Relaxed structures from a DFT study of these cases:
- HfCl4 adsorbed on a full inhibitor layer of benzenethiol (bound by PhSH + OH* → C6H5S* + H2O; 4.2 per nm²) on amorphous HfO2 with 6.7 OH per nm²
- the reaction [C6H5S]* + HfCl4 → Cl* + [C6H5S]HfCl3 at a full inhibitor layer of benzenethiol (bound by PhSH + OH* → C6H5S* + H2O; 4.2 per nm²) on amorphous HfO2 with 6.7 OH per nm²
- the reaction HfCl4 → HfCl3* + Cl* at a full inhibitor layer of benzenethiol (bound by PhSH + OH* → C6H5S* + H2O; 4.2 per nm²) on amorphous HfO2 with 6.7 OH per nm²
- the reaction O-H* + HfCl4 → O-HfCl3* + HCl at a full inhibitor layer of benzenethiol (bound by PhSH + OH* → C6H5S* + H2O; 4.2 per nm²) on amorphous HfO2 with 6.7 OH per nm²
- HfCl4 adsorbed on a full inhibitor layer of benzenethiol (bound by PhSH + OH* → C6H5S* + H2O; 4.2 per nm²), less one molecule per cell, on amorphous HfO2 with 6.7 OH per nm²
- the reaction [C6H5S]* + HfCl4 → Cl* + [C6H5S]HfCl3 at a full inhibitor layer of benzenethiol (bound by PhSH + OH* → C6H5S* + H2O; 4.2 per nm²), less one molecule per cell, on amorphous HfO2 with 6.7 OH per nm²
- the reaction HfCl4 → HfCl3* + Cl* at a full inhibitor layer of benzenethiol (bound by PhSH + OH* → C6H5S* + H2O; 4.2 per nm²), less one molecule per cell, on amorphous HfO2 with 6.7 OH per nm²
- the reaction O-H* + HfCl4 → O-HfCl3* + HCl at a full inhibitor layer of benzenethiol (bound by PhSH + OH* → C6H5S* + H2O; 4.2 per nm²), less one molecule per cell, on amorphous HfO2 with 6.7 OH per nm²

They can include metastable forms and reference structures, such as a clean host or a free molecule. Learned potentials proposed many of the starting structures, and made any amorphous part.

A slab (C24H30Hf28O59S4), relaxed in r2SCAN+rVV10 with the first 49 atoms held:
145
Lattice="11.0452 0 0 -0.3012 10.8186 0 0 0 30" pbc="T T F"
H 3.936 6.808 6
O 4.147 7.473 6.655
H 0.503 1.544 7.021
H 2.618 3.776 7.005
O 1.034 0.885 7.479
O 1.971 3.436 7.627
H 6.892 8.544 7.691
O 1.544 9.102 7.87
O 9.528 8.735 8.066
Hf 3.057 7.979 8.209
H 4.377 10.627 8.22
O 2.018 6.307 8.3
O 4.565 9.685 8.312
O 6.901 8.257 8.61
Hf -0.088 9.996 8.559
O 10.165 4.413 8.75
Hf 2.333 1.742 8.914
O 4.261 1.958 8.916
Hf 1.026 4.792 8.981
H 6.879 6.044 8.958
O 9.872 0.572 9.287
O 6.962 5.309 9.578
O 7.571 2.533 9.751
Hf 8.725 8.243 9.782
O 1.72 0.124 9.932
Hf 5.617 9.168 10.042
O 1.548 3.061 10.13
Hf 8.717 4.309 10.109
O 3.958 7.954 10.117
Hf 5.618 2.347 10.356
O 9.403 6.454 10.389
O 10.53 9.066 10.431
O 5.564 0.263 10.567
Hf 8.797 1.012 10.78
O 7.66 9.826 10.836
O 0.983 5.385 10.872
O 5.046 4.194 10.951
O 6.887 7.56 10.973
O 9.74 2.813 11.216
Hf 6.206 5.764 11.69
O 1.466 8.172 11.661
Hf 0.733 10.249 11.7
Hf -0.152 6.857 11.828
Hf 0.517 3.438 11.92
O 7.726 4.499 11.956
O 4.279 2.079 12.061
O 6.846 1.814 12.203
Hf 3.387 7.977 12.179
O 5.192 9.052 12.168
O 9.996 0.188 12.246
O 1.024 1.505 12.36
O 4.176 6.145 12.355
O 10.283 5.04 12.608
O 2.816 10.207 12.599
Hf 5.136 0.304 12.69
Hf 7.378 8.702 12.747
Hf 4.005 3.95 12.764
O 9.409 8.126 12.807
O 2.035 4.104 13.16
O 6.839 6.869 13.42
O 6.667 10.442 13.539
Hf 7.43 3.173 13.583
O 5.774 4.363 13.55
O 0.454 9.916 13.724
O 0.39 6.857 13.921
Hf 10.803 1.077 13.991
O -0.044 3.155 14.231
O 2.977 8.104 14.247
O 8.855 1.77 14.252
O 3.829 2.812 14.571
Hf 10.256 5.147 14.6
O 4.455 0.147 14.675
H 5.487 5.332 14.713
O 8.272 4.743 14.828
Hf 10.152 8.609 14.752
Hf 2.242 10.1 14.766
O 7.895 8.724 14.92
O 6.488 1.905 14.991
O 1.582 1.222 15.088
Hf 1.899 3.371 15.105
Hf 7.907 0.223 15.156
O 3.178 5.197 15.297
Hf 7.507 6.68 15.336
O 9.601 10.536 15.341
Hf 1.899 6.839 15.408
O 5.619 5.849 15.565
O 9.53 6.842 15.642
O 0.764 5.009 15.867
O 0.928 8.627 15.854
Hf 4.734 1.764 15.964
H 8.994 2.282 16.609
O 3.061 3.157 16.948
Hf 4.29 5.147 16.991
O 5.526 3.434 17.073
H 6.487 3.537 17.133
O 3.028 6.867 17.174
S 3.148 10.63 17.256
H 0.276 10.201 17.448
S 6.949 0.262 17.527
C 8.645 2.516 17.61
H 9.913 4.246 17.74
S 6.559 6.739 17.732
H 2.719 2.925 17.828
H 2.96 7.431 17.959
H 9.033 8.181 18.126
C 0.873 0.05 18.245
C 9.167 3.639 18.246
C 7.7 1.709 18.255
C 2.212 0.426 18.366
H 9.946 0.223 19.054
C 8.648 7.889 19.097
C 10.983 0.524 19.155
C 7.453 7.172 19.186
C 2.598 1.279 19.405
H 4.491 7.719 19.413
H 3.639 1.565 19.515
C 7.294 2.055 19.548
C 8.754 3.979 19.527
S 3.867 4.836 19.506
H 9.152 4.862 20.012
C 3.599 7.564 20.011
H 6.559 1.44 20.054
C 0.317 1.378 20.187
C 7.814 3.182 20.17
C 3.099 6.267 20.203
H 10.282 8.755 20.172
C 1.649 1.756 20.305
C 9.345 8.217 20.251
C 6.962 6.79 20.435
H 3.373 9.651 20.429
H 6.051 6.206 20.496
C 2.977 8.658 20.605
H 10.622 1.749 20.883
C 1.98 6.101 21.026
H 1.966 2.429 21.092
H 7.47 3.445 21.164
H 1.584 5.104 21.181
C 1.866 8.482 21.419
C 8.847 7.855 21.499
C 7.658 7.142 21.585
C 1.381 7.195 21.633
H 1.387 9.337 21.881
H 0.516 7.037 22.266
H 9.384 8.131 22.399
H 7.263 6.852 22.552

A slab (C24Cl4H30Hf29O59S4), relaxed in r2SCAN+rVV10 with the first 49 atoms held:
150
Lattice="11.0452 0 0 -0.3012 10.8186 0 0 0 30" pbc="T T F"
H 3.936 6.808 6
O 4.147 7.473 6.655
H 0.503 1.544 7.021
H 2.618 3.776 7.005
O 1.034 0.885 7.479
O 1.971 3.436 7.627
H 6.892 8.544 7.691
O 1.544 9.102 7.87
O 9.528 8.735 8.066
Hf 3.057 7.979 8.209
H 4.377 10.627 8.22
O 2.018 6.307 8.3
O 4.565 9.685 8.312
O 6.901 8.257 8.61
Hf -0.088 9.996 8.559
O 10.165 4.413 8.75
Hf 2.333 1.742 8.914
O 4.261 1.958 8.916
Hf 1.026 4.792 8.981
H 6.879 6.044 8.958
O 9.872 0.572 9.287
O 6.962 5.309 9.578
O 7.571 2.533 9.751
Hf 8.725 8.243 9.782
O 1.72 0.124 9.932
Hf 5.617 9.168 10.042
O 1.548 3.061 10.13
Hf 8.717 4.309 10.109
O 3.958 7.954 10.117
Hf 5.618 2.347 10.356
O 9.403 6.454 10.389
O 10.53 9.066 10.431
O 5.564 0.263 10.567
Hf 8.797 1.012 10.78
O 7.66 9.826 10.836
O 0.983 5.385 10.872
O 5.046 4.194 10.951
O 6.887 7.56 10.973
O 9.74 2.813 11.216
Hf 6.206 5.764 11.69
O 1.466 8.172 11.661
Hf 0.733 10.249 11.7
Hf -0.152 6.857 11.828
Hf 0.517 3.438 11.92
O 7.726 4.499 11.956
O 4.279 2.079 12.061
O 6.846 1.814 12.203
Hf 3.387 7.977 12.179
O 5.192 9.052 12.168
O 9.997 0.19 12.247
O 4.178 6.144 12.349
O 1.026 1.505 12.358
O 10.281 5.042 12.602
O 2.817 10.203 12.596
Hf 5.136 0.304 12.689
Hf 7.375 8.707 12.749
Hf 3.999 3.952 12.76
O 9.403 8.124 12.808
O 2.035 4.111 13.157
O 6.816 6.877 13.438
O 5.784 4.342 13.529
O 6.666 10.446 13.534
Hf 7.454 3.158 13.578
O 0.457 9.917 13.727
O 0.382 6.862 13.924
Hf 10.808 1.076 13.994
O -0.045 3.158 14.22
O 8.862 1.766 14.261
O 2.979 8.107 14.258
O 3.83 2.827 14.58
Hf 10.251 5.149 14.592
O 4.453 0.145 14.668
H 5.637 5.073 14.713
O 8.277 4.739 14.813
Hf 10.145 8.609 14.754
Hf 2.248 10.094 14.769
O 7.892 8.735 14.92
O 6.484 1.91 14.98
O 1.586 1.236 15.086
Hf 1.897 3.371 15.099
Hf 7.914 0.216 15.158
O 3.22 5.244 15.261
Hf 7.484 6.686 15.34
O 9.606 10.535 15.34
Hf 1.884 6.839 15.419
O 5.734 5.609 15.591
O 9.507 6.839 15.639
O 0.774 5.014 15.846
O 0.926 8.625 15.854
Hf 4.739 1.759 15.962
H 8.879 2.427 16.652
Hf 4.293 5.164 16.949
O 3.005 3.245 16.956
O 5.47 3.393 17.11
H 6.432 3.498 17.174
O 2.901 6.748 17.261
S 3.143 10.645 17.271
H 0.303 10.1 17.441
S 6.952 0.26 17.499
C 8.483 2.627 17.643
S 6.346 6.879 17.654
H 2.65 2.934 17.807
H 9.542 4.49 17.801
H 2.666 7.18 18.105
C 0.84 0.043 18.17
C 2.159 0.473 18.31
C 7.604 1.732 18.263
C 8.857 3.803 18.29
H 9.87 0.238 18.854
H 8.843 7.671 18.862
C 10.89 0.589 18.968
C 6.71 7.932 19.016
C 2.474 1.425 19.287
H 3.507 1.727 19.441
C 8.032 8.158 19.395
H 4.64 8.404 19.375
Cl 4.053 4.785 19.513
C 7.142 2.019 19.55
C 8.366 4.1 19.555
C 5.664 8.551 19.699
C 0.145 1.571 19.905
H 6.468 1.324 20.036
H 8.631 5.029 20.045
C 1.463 1.984 20.067
C 7.521 3.193 20.186
S 2.048 7.121 20.314
H 10.404 2.002 20.513
C 8.303 9.008 20.459
H 1.719 2.735 20.805
H 9.33 9.186 20.751
C 5.945 9.378 20.779
H 1.822 9.961 20.943
H 7.131 3.414 21.171
C 7.263 9.609 21.16
H 5.128 9.838 21.324
C 0.992 8.036 21.416
C 1.111 9.417 21.553
Hf 3.751 6.06 21.8
Cl 6.097 5.905 21.933
H 7.483 10.253 22.003
H -0.044 6.267 22.06
C 0.056 7.339 22.185
C 0.342 10.084 22.499
H 0.761 0.336 22.618
Cl 2.825 4.195 22.832
C 10.334 8.014 23.124
C 10.486 9.385 23.295
Cl 3.537 7.674 23.459
H 9.618 7.465 23.725
H 9.902 9.907 24.044

A slab (C18ClH25Hf28O59S3), relaxed in r2SCAN+rVV10 with the first 49 atoms held:
134
Lattice="11.0452 0 0 -0.3012 10.8186 0 0 0 30" pbc="T T F"
H 3.936 6.808 6
O 4.147 7.473 6.655
H 0.503 1.544 7.021
H 2.618 3.776 7.005
O 1.034 0.885 7.479
O 1.971 3.436 7.627
H 6.892 8.544 7.691
O 1.544 9.102 7.87
O 9.528 8.735 8.066
Hf 3.057 7.979 8.209
H 4.377 10.627 8.22
O 2.018 6.307 8.3
O 4.565 9.685 8.312
O 6.901 8.257 8.61
Hf -0.088 9.996 8.559
O 10.165 4.413 8.75
Hf 2.333 1.742 8.914
O 4.261 1.958 8.916
Hf 1.026 4.792 8.981
H 6.879 6.044 8.958
O 9.872 0.572 9.287
O 6.962 5.309 9.578
O 7.571 2.533 9.751
Hf 8.725 8.243 9.782
O 1.72 0.124 9.932
Hf 5.617 9.168 10.042
O 1.548 3.061 10.13
Hf 8.717 4.309 10.109
O 3.958 7.954 10.117
Hf 5.618 2.347 10.356
O 9.403 6.454 10.389
O 10.53 9.066 10.431
O 5.564 0.263 10.567
Hf 8.797 1.012 10.78
O 7.66 9.826 10.836
O 0.983 5.385 10.872
O 5.046 4.194 10.951
O 6.887 7.56 10.973
O 9.74 2.813 11.216
Hf 6.206 5.764 11.69
O 1.466 8.172 11.661
Hf 0.733 10.249 11.7
Hf -0.152 6.857 11.828
Hf 0.517 3.438 11.92
O 7.726 4.499 11.956
O 4.279 2.079 12.061
O 6.846 1.814 12.203
Hf 3.387 7.977 12.179
O 5.192 9.052 12.168
O 9.995 0.191 12.249
O 1.024 1.506 12.362
O 4.174 6.143 12.356
O 10.283 5.04 12.607
O 2.814 10.208 12.598
Hf 5.135 0.303 12.689
Hf 7.375 8.702 12.747
Hf 4.003 3.949 12.761
O 9.406 8.124 12.806
O 2.035 4.114 13.166
O 6.825 6.872 13.424
O 6.666 10.442 13.536
Hf 7.432 3.167 13.585
O 5.772 4.355 13.552
O 0.453 9.916 13.725
O 0.387 6.861 13.92
Hf 10.803 1.079 13.994
O -0.042 3.158 14.233
O 2.973 8.105 14.242
O 8.857 1.773 14.263
O 3.822 2.812 14.568
Hf 10.254 5.149 14.598
O 4.448 0.146 14.673
H 5.521 5.259 14.742
Hf 10.147 8.609 14.749
O 8.271 4.741 14.829
Hf 2.239 10.105 14.765
O 7.895 8.726 14.914
O 6.486 1.896 14.991
O 1.584 1.222 15.09
Hf 1.897 3.376 15.11
Hf 7.909 0.217 15.154
O 3.173 5.192 15.332
Hf 7.497 6.681 15.337
O 9.603 10.535 15.339
Hf 1.9 6.846 15.406
O 5.641 5.791 15.592
O 9.522 6.841 15.641
O 0.76 5.018 15.87
O 0.925 8.623 15.857
Hf 4.728 1.765 15.959
H 8.914 2.326 16.703
O 3.058 3.163 16.953
O 5.53 3.431 17.04
Hf 4.285 5.143 17.015
H 6.492 3.538 17.071
O 3.082 6.934 17.137
S 3.131 10.64 17.275
S 6.944 0.189 17.51
H 0.274 10.134 17.459
C 8.499 2.534 17.685
S 6.546 6.81 17.718
H 2.715 2.888 17.82
H 3.127 7.606 17.823
H 9.609 4.364 17.866
H 9.332 7.452 18.138
C 0.838 0.039 18.219
C 2.164 0.455 18.343
C 7.584 1.66 18.284
C 8.894 3.697 18.34
H 9.89 0.207 18.969
C 8.786 7.683 19.046
C 10.914 0.548 19.073
C 7.411 7.444 19.112
C 2.507 1.374 19.341
Cl 3.823 4.963 19.409
H 3.541 1.679 19.469
C 7.099 1.965 19.559
C 8.391 4.004 19.598
H 6.396 1.288 20.03
C 0.201 1.487 20.043
H 8.686 4.92 20.095
C 9.45 8.205 20.148
H 10.515 8.394 20.088
C 1.522 1.899 20.174
C 7.497 3.128 20.204
H 5.65 7.514 20.339
C 6.714 7.715 20.29
H 10.478 1.895 20.688
H 1.799 2.633 20.92
H 7.09 3.357 21.181
C 8.756 8.485 21.321
C 7.39 8.233 21.386
H 9.277 8.897 22.176
H 6.842 8.443 22.297

A molecule (C6Cl3H5HfS), relaxed in r2SCAN+rVV10:
16
C6Cl3H5HfS
S 1.248 -1.017 -2.038
C 0.01 -0.212 -1.038
C -1.169 -0.891 -0.693
C -2.091 -0.294 0.146
C -1.851 0.974 0.673
C -0.697 1.659 0.329
C 0.227 1.081 -0.539
H -1.334 -1.89 -1.076
H -2.996 -0.828 0.41
H -2.569 1.424 1.347
H -0.51 2.65 0.722
H 1.101 1.638 -0.854
Hf 2.271 -0.987 0.141
Cl 1.002 -1.493 2.024
Cl 3.786 -2.713 -0.066
Cl 3.573 0.899 0.513
